Relaxed structures from a DFT study of interstitial H in amorphous In-Ga-Sn oxide (In:Ga:Sn = 4:1:1)

They can include metastable forms and reference structures, such as a clean host or a free molecule. Learned potentials proposed many of the starting structures, and made any amorphous part.

A periodic cell (Ga10HIn40O95Sn10, charge +1), relaxed in r2SCAN:
156
Lattice="12.5734 0 0 0 12.5734 0 0 0 12.5734" pbc="T T T"
Sn 8.551 9.165 0.207
Ga 5.146 1.441 0.311
Sn 12.215 9.971 0.27
O 1.629 10.455 0.32
O 0.708 1.264 0.367
O 6.744 2.312 0.381
O 3.805 4.454 0.39
In 4.464 6.477 0.413
O 2.548 7.516 0.383
O 4.91 9.201 0.446
In 11.231 0.479 0.451
In 0.099 3.398 0.542
O 9.257 7.2 0.693
Ga 5.616 10.943 0.919
O 8.743 4.419 0.969
O 11.517 5.432 1.016
O 12.166 8.107 1.008
In 2.202 12.429 1.049
O 10.747 2.439 1.142
In 0.982 6.348 1.115
O 6.405 6.252 1.1
O 3.704 1.592 1.432
In 2.98 9.324 1.563
O 11.604 11.371 1.591
O 3.844 11.317 1.751
O 1.338 4.299 1.896
O 8.818 9.858 1.971
In 7.24 3.236 2.121
Sn 9.824 5.75 2.194
O 4.111 6.261 2.45
In 3.565 3.889 2.486
O 6.242 11.373 2.63
O 1.208 9.591 2.97
O 9.285 0.268 3.221
In 4.304 0.436 3.224
O 5.709 4.231 3.159
Sn 6.187 6.298 3.174
O 1.083 6.831 3.229
In 10.427 2.276 3.265
O 10.268 7.315 3.326
O 6.808 8.239 3.301
O 11.906 0.908 3.418
O 6.264 1.485 3.412
O 8.143 5.684 3.425
O 2.154 12.429 3.36
O 10.889 4.513 3.518
In 12.132 8.37 3.488
O 3.757 8.843 3.52
O 8.553 2.924 3.603
Sn 8.777 8.82 3.615
In 10.946 11.612 3.633
In 0.43 4.856 3.913
Sn 7.465 12.5 3.971
O 3.757 2.417 4.079
Sn 3.132 6.921 4.088
O 10.604 9.691 4.063
O 2.622 4.916 4.203
In 5.603 9.832 4.215
Ga 1.837 10.73 4.236
O 7.777 10.563 4.608
In 0.874 0.869 4.794
O 0.709 2.958 4.908
O 5.041 6.591 4.884
O 5.09 11.937 4.88
In 9.025 4.404 4.986
O 0.232 11.339 5.039
In 5.678 2.902 5.073
O 8.669 8.239 5.532
O 10.448 2.852 5.644
O 12.032 7.809 5.573
In 2.589 3.39 5.72
O 7.961 0.78 5.785
O 2.841 10.71 5.757
O 7.214 4.025 5.934
O 0.395 5.291 6.038
O 2.628 7.316 6.018
O 10.268 11.534 6.124
O 2.549 1.049 6.196
O 5.72 9.164 6.236
Ga 4.133 0.01 6.34
In 9.978 0.998 6.405
Sn 10.25 7.4 6.392
O 4.354 3.978 6.492
In 8.637 10.271 6.523
O 9.597 5.543 6.623
O 12.27 0.926 6.794
O 5.361 1.438 6.791
In 12.102 3.499 6.751
In 4.678 7.411 6.81
Sn 0.852 7.01 6.982
In 12.171 11.289 7.037
Ga 2.408 10.076 7.399
O 0.843 8.986 7.637
O 7.196 11.288 7.632
In 7.226 4.937 7.725
In 7.205 0.911 7.814
O 1.421 3.29 7.8
O 9.674 8.837 7.798
O 4.251 11.686 7.946
O 11.561 6.872 7.99
Sn 5.57 10.168 8.005
In 1.477 1.108 8.073
O 5.457 6.007 8.116
O 3.764 8.994 8.074
In 4.484 2.946 8.244
O 9.322 1.26 8.344
O 1.501 11.452 8.378
O 6.573 3.103 8.688
O 11.451 3.962 8.777
O 8.262 6.209 8.942
O 1.572 6.375 8.86
O 11.429 10.746 8.863
O 6.297 8.568 9.023
O 3.277 1.504 9.083
In 11.698 8.718 9.072
In 10.208 5.608 9.207
In 8.337 8.336 9.442
H 3.328 9.194 9.452
In 0.927 4.464 9.603
O 0.09 1.242 9.695
In 10.596 2.031 9.848
O 3.759 4.402 9.768
O 6.682 0.615 9.944
Ga 5.105 5.683 9.87
O 8.468 10.487 10.013
O 5.456 10.799 10.082
In 4.402 0.122 10.164
O 10.305 7.656 10.218
O 3.026 9.353 10.419
In 1.41 10.83 10.485
In 10.317 11.296 10.479
In 1.975 7.48 10.745
Ga 7.102 11.526 10.727
In 6.889 2.745 10.782
O 8.911 2.962 10.808
O 0.346 8.929 10.83
O 4.314 6.994 10.907
O 6.385 4.913 10.973
In 5.364 8.884 10.995
Ga 1.211 1.371 11.108
O 4.732 2.19 11.21
O 1.71 3.192 11.22
O 2.476 12.566 11.245
O 10.015 0.543 11.347
O 9.785 5.377 11.297
O 11.567 3.268 11.394
Ga 3.529 3.567 11.402
O 0.598 5.99 11.466
O 7.444 8.04 11.458
O 12.246 11.54 11.501
In 11.096 6.933 12.028
O 10.317 9.731 12.02
In 7.818 5.97 12.105
Ga 9.896 3.664 12.203
O 5.295 12.327 12.228
O 7.232 10.685 12.404

A periodic cell (Ga10HIn40O95Sn10, charge +1), relaxed in HSE06:
156
Lattice="12.5734 0 0 0 12.5734 0 0 0 12.5734" pbc="T T T"
Sn 8.554 9.174 0.194
Ga 5.148 1.442 0.312
Sn 12.218 9.982 0.268
O 1.623 10.466 0.343
In 11.256 0.49 0.41
O 0.727 1.272 0.351
O 6.731 2.332 0.39
O 3.81 4.438 0.393
In 4.444 6.463 0.426
O 2.549 7.515 0.402
O 4.899 9.227 0.436
In 0.092 3.405 0.544
O 9.254 7.205 0.693
Ga 5.615 10.949 0.923
O 8.751 4.425 0.975
O 11.498 5.443 1.014
O 12.163 8.124 0.989
O 10.769 2.427 1.141
O 6.385 6.275 1.109
In 0.962 6.368 1.12
In 2.213 12.433 1.05
O 3.713 1.569 1.437
In 2.979 9.332 1.571
O 11.598 11.398 1.564
O 3.836 11.322 1.762
O 1.322 4.316 1.884
O 8.771 9.84 1.964
In 7.245 3.234 2.125
Sn 9.827 5.756 2.199
In 3.576 3.913 2.498
O 4.105 6.224 2.459
O 6.236 11.365 2.641
O 1.209 9.584 2.996
O 9.272 0.267 3.227
In 4.295 0.438 3.233
In 10.424 2.281 3.246
O 5.729 4.233 3.159
Sn 6.19 6.296 3.178
O 1.074 6.826 3.234
O 10.269 7.329 3.309
O 6.817 8.223 3.339
O 6.267 1.473 3.437
O 8.148 5.684 3.418
O 2.139 12.44 3.367
O 11.883 0.916 3.458
O 10.895 4.511 3.506
In 12.134 8.372 3.515
O 3.777 8.803 3.497
O 8.564 2.932 3.592
Sn 8.784 8.822 3.609
In 10.939 11.626 3.601
In 0.43 4.853 3.913
O 10.608 9.712 4.015
Sn 7.464 12.489 3.971
O 3.775 2.433 4.068
Sn 3.131 6.911 4.086
O 2.609 4.913 4.204
In 5.606 9.823 4.219
Ga 1.808 10.749 4.247
O 7.769 10.566 4.612
In 0.862 0.873 4.806
O 0.721 2.961 4.913
O 5.032 6.582 4.878
O 5.055 11.928 4.875
In 9.023 4.402 4.979
In 5.69 2.893 5.08
O 0.214 11.357 5.055
O 8.708 8.274 5.522
O 12.02 7.818 5.59
O 10.45 2.855 5.652
In 2.6 3.374 5.705
O 7.956 0.758 5.789
O 2.813 10.674 5.754
O 7.219 4.025 5.937
O 0.372 5.297 6.034
O 2.621 7.282 6.017
O 10.256 11.55 6.148
O 2.554 1.044 6.195
O 5.703 9.157 6.238
Ga 4.144 0.014 6.35
In 9.962 1.01 6.395
Sn 10.246 7.406 6.405
O 4.353 3.94 6.494
In 8.643 10.276 6.518
O 9.614 5.556 6.575
In 12.101 3.506 6.745
O 12.278 0.933 6.803
O 5.383 1.429 6.8
In 4.666 7.408 6.798
Sn 0.844 6.997 6.986
In 12.153 11.329 7.047
Ga 2.394 10.055 7.396
O 7.195 11.26 7.637
In 7.213 4.935 7.724
O 0.858 8.943 7.662
In 7.212 0.877 7.816
O 1.409 3.283 7.788
O 9.655 8.829 7.8
O 4.264 11.675 7.938
O 11.553 6.876 7.993
Sn 5.563 10.154 8.006
In 1.487 1.11 8.07
O 5.467 6.029 8.116
O 3.765 8.99 8.069
In 4.503 2.935 8.249
O 9.32 1.284 8.331
O 1.491 11.44 8.374
O 6.571 3.119 8.702
O 11.449 3.977 8.777
O 11.415 10.727 8.847
O 8.289 6.216 8.886
O 1.545 6.348 8.876
O 6.302 8.585 9.047
O 3.295 1.491 9.068
In 11.707 8.713 9.07
In 10.214 5.622 9.216
In 8.338 8.333 9.442
H 3.319 9.171 9.448
In 0.92 4.442 9.577
O 0.103 1.266 9.689
In 10.592 2.036 9.846
O 3.802 4.396 9.766
O 6.682 0.607 9.939
Ga 5.124 5.692 9.874
O 8.476 10.484 10.027
O 5.444 10.798 10.085
In 4.412 0.123 10.169
O 10.315 7.662 10.224
O 3.014 9.324 10.407
In 1.421 10.822 10.479
In 10.328 11.276 10.474
Ga 7.096 11.513 10.72
In 6.893 2.757 10.784
O 8.913 2.937 10.833
In 1.952 7.477 10.758
O 0.352 8.942 10.819
O 4.332 6.988 10.93
O 6.42 4.93 10.967
In 5.364 8.884 11.004
Ga 1.229 1.376 11.097
O 4.738 2.19 11.213
O 1.722 3.201 11.185
O 2.479 12.558 11.227
O 10.057 0.531 11.313
O 9.766 5.386 11.29
O 11.563 3.275 11.403
Ga 3.538 3.571 11.393
O 0.586 6.019 11.497
O 7.457 8.045 11.46
O 12.261 11.526 11.486
In 11.084 6.934 12.035
O 10.318 9.747 12.033
In 7.811 5.986 12.134
Ga 9.894 3.684 12.198
O 5.3 12.332 12.234
O 7.23 10.683 12.399

A periodic cell (Ga10HIn40O95Sn10, charge -1), relaxed in r2SCAN:
156
Lattice="12.5734 0 0 0 12.5734 0 0 0 12.5734" pbc="T T T"
Sn 8.539 9.181 0.214
Ga 5.183 1.444 0.32
Sn 12.221 9.974 0.275
O 0.754 1.299 0.39
O 6.783 2.315 0.389
O 3.87 4.465 0.409
In 4.485 6.524 0.426
O 4.945 9.202 0.418
O 1.62 10.485 0.416
In 11.303 0.502 0.496
In 0.17 3.439 0.522
O 2.608 7.545 0.469
O 9.307 7.224 0.707
O 8.782 4.451 0.945
Ga 5.641 10.932 0.917
O 11.547 5.451 0.999
O 10.796 2.52 1.055
O 6.428 6.232 1.109
In 1.018 6.398 1.101
O 12.173 8.139 1.086
In 2.238 12.436 1.077
O 3.745 1.593 1.448
In 3.009 9.327 1.593
O 11.585 11.361 1.6
O 3.884 11.308 1.749
O 1.382 4.323 1.903
O 8.831 9.87 1.981
In 7.27 3.303 2.097
Sn 9.868 5.78 2.168
In 3.595 3.898 2.503
O 4.155 6.252 2.482
O 6.248 11.406 2.647
O 1.268 9.566 3.042
O 9.315 0.311 3.185
In 4.342 0.42 3.233
O 11.944 0.969 3.246
In 10.467 2.337 3.209
O 5.739 4.228 3.182
Sn 6.209 6.306 3.179
O 1.13 6.822 3.235
O 6.85 8.241 3.298
O 6.277 1.484 3.424
O 8.169 5.686 3.397
O 10.3 7.309 3.35
O 2.207 12.412 3.368
O 10.924 4.535 3.505
In 12.178 8.361 3.503
O 8.586 2.947 3.567
O 3.819 8.829 3.553
Sn 8.829 8.821 3.608
In 10.95 11.638 3.618
In 0.464 4.876 3.923
Sn 7.513 12.521 3.945
O 3.771 2.409 4.095
Sn 3.161 6.915 4.117
O 10.654 9.691 4.066
O 2.654 4.903 4.225
In 5.648 9.833 4.226
Ga 1.818 10.734 4.308
O 7.798 10.589 4.589
In 0.877 0.891 4.705
O 0.724 2.942 4.868
O 5.085 6.587 4.905
O 0.182 11.467 4.906
O 4.986 11.873 4.903
In 9.045 4.436 4.966
In 5.694 2.881 5.09
O 8.721 8.256 5.516
O 10.456 2.862 5.595
O 12.13 7.645 5.552
In 2.583 3.374 5.75
O 7.891 0.854 5.762
O 7.242 4.016 5.924
O 2.669 10.627 5.903
O 10.151 11.622 5.995
O 0.465 5.182 6.076
O 2.651 7.245 6.056
O 2.519 1.016 6.189
O 5.874 9.168 6.234
In 9.909 1.048 6.384
Sn 10.31 7.444 6.391
Ga 4.096 12.566 6.368
O 4.359 3.957 6.505
In 8.613 10.264 6.52
O 9.578 5.599 6.596
In 12.118 3.402 6.743
O 12.226 0.911 6.794
O 5.336 1.425 6.801
In 4.741 7.435 6.813
H 11.982 9.523 6.805
In 12.035 11.28 6.941
Sn 0.904 6.867 7.075
Ga 2.4 9.945 7.59
O 7.206 11.313 7.641
In 7.272 4.93 7.718
In 7.183 0.913 7.831
O 1.392 3.176 7.81
O 9.605 8.838 7.81
O 11.561 6.891 7.992
O 3.897 8.961 8.034
Sn 5.582 10.17 8.004
O 4.28 11.706 7.973
In 1.462 0.989 8.073
O 5.511 6.002 8.108
O 1.145 8.608 8.139
O 9.296 1.296 8.335
In 4.489 2.929 8.262
O 1.499 11.371 8.482
O 6.604 3.083 8.678
O 11.35 3.916 8.713
O 1.533 6.065 8.904
O 11.333 10.883 8.898
O 8.263 6.204 8.967
In 11.683 8.85 9
O 3.254 1.487 9.096
O 6.294 8.594 9.074
In 10.223 5.66 9.194
In 8.319 8.361 9.493
O 0.132 1.329 9.724
In 0.768 4.261 9.676
In 10.599 2.03 9.839
O 3.882 4.362 9.767
Ga 5.18 5.681 9.869
O 6.714 0.629 9.975
O 8.462 10.515 10.064
O 5.458 10.842 10.09
In 4.412 0.135 10.169
O 10.327 7.716 10.186
In 1.905 7.516 10.526
O 2.95 9.318 10.544
In 1.474 10.78 10.582
In 10.309 11.33 10.561
In 6.94 2.748 10.783
O 8.97 3.005 10.816
Ga 7.086 11.523 10.777
O 4.303 6.923 10.905
In 5.015 8.934 10.87
O 0.228 8.951 10.911
O 6.458 4.904 10.977
Ga 1.273 1.354 11.13
O 4.769 2.188 11.222
O 1.784 3.181 11.269
O 11.692 3.398 11.309
O 9.845 5.435 11.289
O 2.525 12.568 11.308
O 10.069 0.607 11.396
Ga 3.596 3.597 11.412
O 0.612 6.098 11.516
O 7.48 8.044 11.486
O 12.288 11.587 11.547
In 11.155 7.019 11.997
In 7.855 6.01 12.101
O 10.313 9.753 12.061
Ga 9.983 3.737 12.178
O 5.325 12.332 12.238
O 7.293 10.764 12.476

A periodic cell (Ga10HIn40O95Sn10, charge -1), relaxed in HSE06:
156
Lattice="12.5734 0 0 0 12.5734 0 0 0 12.5734" pbc="T T T"
Sn 8.55 9.196 0.201
Ga 5.192 1.449 0.318
Sn 12.224 9.997 0.26
In 11.351 0.529 0.422
O 0.786 1.327 0.368
O 6.778 2.343 0.395
O 3.891 4.452 0.424
O 4.944 9.235 0.415
O 1.617 10.509 0.432
In 0.189 3.479 0.492
In 4.472 6.517 0.463
O 2.649 7.554 0.601
O 9.318 7.232 0.726
O 8.801 4.466 0.946
Ga 5.651 10.94 0.922
O 10.823 2.53 1.01
O 11.543 5.473 1.01
O 6.417 6.236 1.137
In 1.004 6.46 1.124
O 12.157 8.184 1.097
In 2.257 12.452 1.079
O 3.761 1.567 1.45
O 11.57 11.404 1.545
In 3.013 9.351 1.628
O 3.884 11.317 1.755
O 1.378 4.353 1.886
O 8.771 9.844 1.982
In 7.276 3.351 2.077
Sn 9.877 5.791 2.178
In 3.6 3.926 2.519
O 4.163 6.207 2.526
O 6.241 11.394 2.664
O 1.263 9.56 3.064
O 9.306 0.301 3.198
In 4.338 0.411 3.243
O 11.934 0.994 3.223
In 10.456 2.336 3.157
O 5.758 4.221 3.195
Sn 6.205 6.299 3.206
O 1.104 6.82 3.27
O 8.167 5.665 3.386
O 10.293 7.309 3.371
O 6.852 8.216 3.352
O 2.199 12.415 3.37
O 6.264 1.451 3.469
O 8.583 2.93 3.53
O 10.92 4.517 3.484
In 12.17 8.369 3.537
In 10.955 11.65 3.549
O 3.825 8.796 3.569
Sn 8.826 8.821 3.612
In 0.458 4.859 3.904
Sn 7.513 12.504 3.942
O 10.644 9.715 4.008
O 3.778 2.422 4.077
Sn 3.15 6.903 4.136
O 2.628 4.897 4.24
In 5.643 9.817 4.247
Ga 1.778 10.745 4.322
O 7.777 10.583 4.599
In 0.861 0.895 4.68
O 0.732 2.937 4.86
In 9.035 4.401 4.941
O 5.065 6.579 4.927
O 0.137 11.501 4.855
O 4.918 11.837 4.904
In 5.702 2.872 5.085
O 8.738 8.286 5.518
O 10.447 2.826 5.573
O 12.095 7.707 5.608
In 2.597 3.33 5.728
O 7.89 0.809 5.766
O 7.244 4.001 5.922
O 2.57 10.57 5.93
O 0.353 5.197 6.041
O 10.134 11.603 6.022
O 2.617 7.198 6.08
O 2.524 0.996 6.175
O 5.841 9.157 6.254
Ga 4.124 0.015 6.38
In 9.894 1.028 6.367
Sn 10.277 7.417 6.403
O 4.352 3.922 6.501
O 9.562 5.585 6.534
In 8.601 10.261 6.523
In 12.097 3.389 6.699
O 12.237 0.881 6.794
O 5.365 1.43 6.8
In 4.715 7.429 6.826
H 12.257 9.572 6.829
In 12.012 11.285 6.905
Sn 0.856 6.827 7.077
Ga 2.343 9.905 7.612
O 1.374 3.146 7.736
In 7.277 4.931 7.703
O 7.198 11.282 7.653
In 7.189 0.879 7.831
O 9.616 8.836 7.804
O 11.525 6.884 8.001
O 3.876 8.963 8.037
Sn 5.565 10.158 8.017
O 4.322 11.725 7.971
In 1.478 0.958 8.053
O 5.534 6.019 8.115
O 1.148 8.515 8.231
O 9.292 1.299 8.312
In 4.52 2.939 8.267
O 1.551 11.358 8.551
O 6.618 3.096 8.685
O 11.314 3.892 8.677
O 1.441 5.97 8.903
O 8.305 6.219 8.899
O 11.313 10.878 8.871
In 11.657 8.858 9.003
O 3.268 1.498 9.073
O 6.289 8.614 9.11
In 10.237 5.66 9.226
In 8.319 8.359 9.494
In 0.748 4.115 9.596
O 0.186 1.431 9.707
In 10.586 2.043 9.809
O 3.941 4.37 9.77
Ga 5.23 5.696 9.887
O 6.711 0.621 9.965
O 8.461 10.514 10.074
O 5.425 10.84 10.105
In 4.428 0.153 10.157
O 10.33 7.727 10.203
In 1.795 7.519 10.416
In 10.313 11.323 10.542
O 2.914 9.249 10.566
In 1.508 10.776 10.617
In 6.956 2.759 10.781
O 8.986 2.996 10.829
Ga 7.067 11.507 10.775
In 4.97 8.934 10.887
O 0.204 9.004 10.904
O 6.523 4.911 10.97
O 4.37 6.91 10.954
Ga 1.323 1.369 11.118
O 4.782 2.196 11.222
O 1.814 3.202 11.244
O 2.554 0.001 11.305
O 10.118 0.613 11.335
O 11.718 3.446 11.284
O 9.841 5.449 11.294
Ga 3.621 3.619 11.409
O 7.532 8.037 11.491
O 12.307 11.605 11.525
O 0.599 6.218 11.581
In 11.148 7.032 12.019
In 7.858 6.027 12.144
O 10.312 9.79 12.069
Ga 9.999 3.754 12.17
O 5.353 12.343 12.243
O 7.3 10.763 12.473

A periodic cell (Ga10HIn40O95Sn10, charge +1), relaxed in r2SCAN:
156
Lattice="12.5734 0 0 0 12.5734 0 0 0 12.5734" pbc="T T T"
Sn 8.517 9.182 0.194
Sn 12.203 9.974 0.279
O 0.692 1.289 0.397
Ga 5.16 1.49 0.36
O 6.767 2.332 0.403
O 3.808 4.47 0.39
In 4.485 6.498 0.389
O 2.57 7.536 0.395
O 4.895 9.236 0.387
O 1.61 10.492 0.35
In 11.215 0.479 0.455
In 0.087 3.416 0.566
O 9.284 7.21 0.719
O 8.772 4.428 0.947
Ga 5.622 10.949 0.904
O 11.547 5.439 1.018
O 12.158 8.113 1.041
In 2.205 12.451 1.042
O 10.741 2.451 1.127
O 6.417 6.211 1.092
In 1.012 6.357 1.088
O 3.706 1.628 1.469
In 2.987 9.329 1.549
O 11.612 11.388 1.6
O 3.834 11.323 1.764
O 1.352 4.296 1.899
O 8.761 9.869 1.965
In 7.277 3.329 2.102
Sn 9.839 5.758 2.174
O 4.129 6.277 2.431
In 3.558 3.845 2.474
O 6.231 11.382 2.639
O 1.177 9.562 2.905
O 9.311 0.267 3.128
O 5.691 4.205 3.147
In 4.297 0.406 3.242
In 10.42 2.286 3.242
Sn 6.184 6.284 3.154
O 1.089 6.81 3.223
O 6.832 8.214 3.281
O 11.895 0.923 3.443
O 8.129 5.615 3.378
O 10.258 7.277 3.377
O 2.116 12.431 3.361
O 6.24 1.436 3.469
O 10.883 4.495 3.5
In 12.131 8.328 3.479
O 8.528 2.873 3.609
O 3.753 8.84 3.564
Sn 8.799 8.817 3.596
In 10.949 11.619 3.633
In 0.432 4.847 3.906
Sn 7.532 12.517 3.929
O 10.627 9.688 3.996
O 3.753 2.387 4.112
Sn 3.134 6.88 4.068
Ga 1.716 10.75 4.136
O 2.632 4.882 4.186
In 5.668 9.826 4.172
O 7.794 10.589 4.593
In 0.86 0.894 4.811
O 0.72 2.969 4.923
O 5.047 6.532 4.863
O 4.838 11.806 4.89
In 9.029 4.387 4.97
In 5.69 2.902 5.051
O 0.233 11.374 5.057
H 3.186 9.497 5.389
O 8.683 8.276 5.515
O 12.03 7.865 5.601
O 10.454 2.862 5.652
In 2.6 3.389 5.733
O 2.564 10.171 5.705
O 8.004 0.747 5.777
O 7.228 3.992 5.93
O 0.35 5.311 6.023
O 2.626 7.235 5.993
O 10.288 11.518 6.098
O 2.532 0.984 6.204
O 5.75 9.109 6.168
Ga 4.176 0.084 6.381
In 10.018 0.99 6.399
Sn 10.237 7.412 6.402
O 4.378 3.946 6.49
In 8.631 10.288 6.532
O 9.524 5.567 6.608
O 12.274 0.931 6.806
O 5.413 1.407 6.812
In 12.113 3.506 6.76
In 4.698 7.328 6.782
Sn 0.85 7.021 6.987
In 12.188 11.281 7.061
O 7.129 11.29 7.593
In 7.303 4.927 7.714
Ga 2.497 10.034 7.663
O 4.04 11.435 7.739
In 7.256 0.909 7.835
O 1.438 3.277 7.803
O 9.626 8.828 7.805
O 0.871 8.948 7.759
Sn 5.542 10.098 7.938
O 11.537 6.873 7.987
O 3.844 8.826 8.021
In 1.495 1.101 8.096
O 5.521 5.969 8.105
O 9.352 1.235 8.338
In 4.545 2.962 8.262
O 1.446 11.453 8.398
O 6.633 3.087 8.683
O 11.446 3.967 8.775
O 1.555 6.34 8.843
O 11.358 10.742 8.84
O 3.386 1.415 8.985
O 8.268 6.201 8.984
O 6.278 8.601 9.079
In 11.685 8.729 9.09
In 10.221 5.63 9.232
In 8.309 8.342 9.477
In 0.905 4.47 9.623
O 0.094 1.262 9.693
In 10.608 2.038 9.839
O 3.814 4.389 9.751
Ga 5.148 5.695 9.861
O 6.717 0.636 9.971
O 8.473 10.505 9.973
O 5.415 10.9 9.998
O 10.296 7.672 10.231
In 4.409 0.183 10.286
O 2.939 9.402 10.433
In 10.313 11.309 10.489
In 1.437 10.824 10.565
In 1.973 7.548 10.666
Ga 7.099 11.505 10.682
In 6.917 2.752 10.793
O 8.938 2.994 10.785
In 5.006 8.987 10.844
O 4.283 6.965 10.888
O 0.264 8.928 10.901
O 6.404 4.912 10.984
Ga 1.163 1.397 11.14
O 4.742 2.212 11.239
O 1.733 3.197 11.196
O 2.46 0.054 11.279
O 10.02 0.568 11.341
O 9.829 5.396 11.314
O 11.605 3.277 11.386
Ga 3.54 3.6 11.398
O 0.625 6.026 11.454
O 7.471 8.04 11.47
O 12.243 11.563 11.505
In 11.123 6.973 12.031
O 10.293 9.769 12.044
In 7.842 6.005 12.084
Ga 9.922 3.679 12.184
O 5.252 12.368 12.28
O 7.237 10.748 12.391

A periodic cell (Ga10HIn40O95Sn10, charge +1), relaxed in HSE06:
156
Lattice="12.5734 0 0 0 12.5734 0 0 0 12.5734" pbc="T T T"
Sn 8.527 9.191 0.18
Sn 12.209 9.983 0.275
In 11.246 0.488 0.409
O 0.713 1.302 0.383
Ga 5.17 1.504 0.373
O 6.761 2.366 0.414
O 3.813 4.459 0.392
In 4.468 6.486 0.402
O 2.576 7.537 0.427
O 4.877 9.266 0.375
O 1.607 10.503 0.366
In 0.076 3.424 0.576
O 9.292 7.207 0.727
O 8.79 4.434 0.95
Ga 5.625 10.954 0.909
O 11.537 5.445 1.019
O 12.156 8.128 1.026
In 2.215 12.457 1.038
O 10.76 2.433 1.127
O 6.402 6.228 1.099
In 0.996 6.377 1.097
O 3.717 1.623 1.479
In 2.985 9.34 1.558
O 11.606 11.413 1.572
O 3.825 11.335 1.774
O 1.34 4.31 1.889
O 8.718 9.843 1.959
In 7.292 3.363 2.099
Sn 9.847 5.764 2.179
O 4.131 6.25 2.442
In 3.567 3.858 2.48
O 6.228 11.362 2.649
O 1.172 9.562 2.923
O 9.29 0.261 3.143
O 5.705 4.205 3.147
In 10.406 2.282 3.221
Sn 6.183 6.282 3.159
O 1.08 6.806 3.231
In 4.282 0.409 3.252
O 6.839 8.196 3.32
O 8.13 5.605 3.363
O 10.257 7.288 3.366
O 2.096 12.444 3.365
O 11.862 0.927 3.493
O 6.23 1.41 3.507
O 10.887 4.489 3.487
In 12.131 8.33 3.5
O 8.53 2.877 3.598
O 3.757 8.814 3.557
Sn 8.804 8.817 3.592
In 10.939 11.628 3.6
In 0.432 4.843 3.907
Sn 7.523 12.504 3.939
O 10.629 9.704 3.95
O 3.766 2.401 4.104
Sn 3.132 6.87 4.067
Ga 1.69 10.768 4.14
O 2.624 4.878 4.182
In 5.669 9.816 4.18
O 7.784 10.59 4.601
In 0.846 0.897 4.826
O 0.73 2.97 4.928
O 5.038 6.527 4.861
O 4.805 11.794 4.88
In 9.027 4.381 4.963
In 5.7 2.891 5.055
O 0.22 11.387 5.074
H 3.164 9.485 5.349
O 8.719 8.311 5.507
O 12.016 7.865 5.611
O 10.454 2.866 5.666
In 2.611 3.374 5.717
O 2.539 10.142 5.686
O 8 0.728 5.786
O 7.229 3.993 5.929
O 0.336 5.314 6.02
O 2.618 7.207 5.991
O 10.277 11.53 6.123
O 2.535 0.986 6.204
O 5.738 9.101 6.174
Ga 4.179 0.077 6.381
In 10.004 1 6.391
Sn 10.232 7.417 6.413
O 4.378 3.904 6.494
In 8.634 10.291 6.531
O 9.534 5.581 6.557
O 12.277 0.936 6.817
O 5.426 1.385 6.825
In 12.112 3.513 6.754
In 4.687 7.326 6.774
Sn 0.842 7.011 6.987
In 12.17 11.319 7.072
Ga 2.492 10.018 7.64
O 7.127 11.264 7.604
In 7.289 4.923 7.71
O 4.034 11.403 7.707
In 7.262 0.88 7.841
O 1.429 3.268 7.789
O 9.605 8.819 7.808
O 0.887 8.91 7.774
Sn 5.534 10.085 7.94
O 11.53 6.878 7.985
O 3.844 8.817 8.015
In 1.506 1.099 8.093
O 5.534 5.995 8.106
O 9.352 1.256 8.327
In 4.56 2.942 8.265
O 1.441 11.439 8.388
O 6.632 3.096 8.692
O 11.448 3.981 8.776
O 11.355 10.722 8.831
O 8.297 6.208 8.925
O 1.527 6.319 8.856
O 3.4 1.4 8.984
O 6.274 8.631 9.12
In 11.698 8.722 9.088
In 10.23 5.645 9.239
In 8.309 8.338 9.476
In 0.905 4.446 9.59
O 0.111 1.284 9.688
O 3.86 4.382 9.747
In 10.609 2.04 9.834
Ga 5.167 5.707 9.865
O 6.721 0.631 9.971
O 8.48 10.501 9.987
O 5.392 10.915 10
O 10.315 7.673 10.234
In 4.421 0.2 10.313
O 2.916 9.378 10.438
In 10.323 11.288 10.483
In 1.442 10.822 10.556
In 1.946 7.543 10.676
Ga 7.091 11.489 10.673
In 6.924 2.764 10.793
O 8.943 2.968 10.804
In 4.965 9.001 10.844
O 4.295 6.961 10.908
O 0.267 8.947 10.891
O 6.441 4.929 10.973
Ga 1.185 1.41 11.13
O 4.751 2.217 11.249
O 1.748 3.21 11.157
O 2.463 0.05 11.272
O 10.06 0.554 11.307
O 9.816 5.401 11.305
O 11.605 3.277 11.398
Ga 3.551 3.609 11.389
O 0.616 6.059 11.485
O 7.522 8.03 11.469
O 12.257 11.553 11.493
In 11.115 6.971 12.038
In 7.843 6.017 12.112
O 10.299 9.785 12.056
Ga 9.925 3.693 12.175
O 5.264 12.384 12.299
O 7.232 10.737 12.381
